Relaxed structures from a DFT study of a stack of α-In2Se3 (fourfold side up), α-In2Se3 (fourfold side down) and α-In2Se3 (fourfold side down) (bottom to top) in AcBbA BaAcB AbBcA stacking; sites lettered from the bottom, anions in capitals

They can include metastable forms, forms that only their symmetry keeps from distorting, and reference structures, such as a clean host or a free molecule. Many lattices were held, and may come from another functional.

A free-standing sheet (6 In and 9 Se atoms), relaxed in r2SCAN+rVV10:
15
Lattice="3.4881 -2.0138 0 3.4881 2.0138 0 0 0 41" pbc="T T F"
Se 0 0 7.228
In 4.651 0 8.542
Se 2.325 0 10.229
In 2.325 0 12.738
Se 0 0 13.982
Se 2.325 0 17.148
In 0 0 18.386
Se 0 0 20.9
In 4.651 0 22.577
Se 2.325 0 23.897
Se 0 0 27.001
In 2.325 0 28.238
Se 2.325 0 30.752
In 4.651 0 32.434
Se 0 0 33.754

A free-standing sheet (6 In and 9 Se atoms), relaxed in rev-vdW-DF2:
15
Lattice="3.5131 -2.0283 0 3.5131 2.0283 0 0 0 41" pbc="T T F"
Se 0 0 7.209
In 4.684 0 8.545
Se 2.342 0 10.229
In 2.342 0 12.768
Se 0 0 14.037
Se 2.342 0 17.122
In 0 0 18.384
Se 0 0 20.93
In 4.684 0 22.602
Se 2.342 0 23.947
Se 0 0 26.933
In 2.342 0 28.195
Se 2.342 0 30.741
In 4.684 0 32.42
Se 0 0 33.764

A free-standing sheet (6 In and 9 Se atoms), relaxed in optB86b-vdW:
15
Lattice="3.505 -2.0236 0 3.505 2.0236 0 0 0 41" pbc="T T F"
Se 0 0 7.208
In 4.673 0 8.546
Se 2.337 0 10.23
In 2.337 0 12.767
Se 0 0 14.039
Se 2.337 0 17.118
In 0 0 18.383
Se 0 0 20.926
In 4.673 0 22.599
Se 2.337 0 23.946
Se 0 0 26.933
In 2.337 0 28.198
Se 2.337 0 30.741
In 4.673 0 32.42
Se 0 0 33.766

A free-standing sheet (6 In and 9 Se atoms), relaxed in LDA:
15
Lattice="3.4482 -1.9908 0 3.4482 1.9908 0 0 0 41" pbc="T T F"
Se 0 0 7.511
In 4.598 0 8.825
Se 2.299 0 10.472
In 2.299 0 12.971
Se 0 0 14.222
Se 2.299 0 17.181
In 0 0 18.424
Se 0 0 20.93
In 4.598 0 22.566
Se 2.299 0 23.893
Se 0 0 26.746
In 2.299 0 27.99
Se 2.299 0 30.495
In 4.598 0 32.137
Se 0 0 33.458
